Relaxed crystal structures

Co3AsO8 (C2/m), relaxed in r2SCAN+U:
{"group": "C2/m", "cell": {"a": 9.64, "b": 5.616, "c": 5.621, "beta": 125.65}, "sites": [["Co", "2a", 0, 0, 0], ["Co", "4e", 0.25, 0.25, 0], ["As", "2c", 0, 0, 0.5], ["O", "4i", 0.2351, 0, 0.7544], ["O", "4i", 0.2412, 0, 0.2043], ["O", "8j", 0.012, 0.2224, 0.7547]]}

CeCoO4 (I41/a), relaxed in r2SCAN+U:
{"group": "I4_1/a", "origin": 1, "cell": {"a": 5.107, "c": 11.257}, "sites": [["Co", "4a", 0, 0, 0], ["Ce", "4b", 0, 0, 0.5], ["O", "16f", 0.2616, 0.1553, 0.0809]]}

Bi2CoO4 (P-421c), relaxed in r2SCAN+U:
{"group": "P-42_1c", "cell": {"a": 8.666, "c": 5.832}, "sites": [["Bi", "8e", 0.1703, 0.1711, 0.2446], ["Co", "4d", 0, 0.5, 0.4267], ["O", "8e", 0.1071, 0.3, 0.8999], ["O", "8e", 0.1122, 0.6998, 0.4225]]}

CoThO3 (Pnma), relaxed in r2SCAN+U:
{"group": "Pnma", "cell": {"a": 5.907, "b": 7.768, "c": 5.414}, "sites": [["Th", "4c", 0.0823, 0.25, 0.9762], ["Co", "4b", 0, 0, 0.5], ["O", "4c", 0.4552, 0.25, 0.1221], ["O", "8d", 0.3101, 0.0613, 0.6816]]}

La2CoFeO6 (R-3), relaxed in r2SCAN+U:
{"group": "R-3", "cell": {"a": 5.506, "c": 13.234}, "sites": [["La", "6c", 0, 0, 0.2491], ["Co", "3a", 0, 0, 0], ["Fe", "3b", 0, 0, 0.5], ["O", "18f", 0.5614, 0.0061, 0.2509]]}

LaCoO3 (Pnma), relaxed in HSE06:
{"group": "Pnma", "cell": {"a": 5.336, "b": 7.568, "c": 5.398}, "sites": [["La", "4c", 0.0158, 0.25, 0.9968], ["Co", "4b", 0, 0, 0.5], ["O", "4c", 0.4973, 0.25, 0.0596], ["O", "8d", 0.2693, 0.0321, 0.731]]}

LaCoO3 (I4/mcm), relaxed in r2SCAN+U:
{"group": "I4/mcm", "cell": {"a": 5.343, "c": 7.707}, "sites": [["La", "4b", 0, 0.5, 0.25], ["Co", "4c", 0, 0, 0], ["O", "4a", 0, 0, 0.25], ["O", "8h", 0.2074, 0.7074, 0]]}
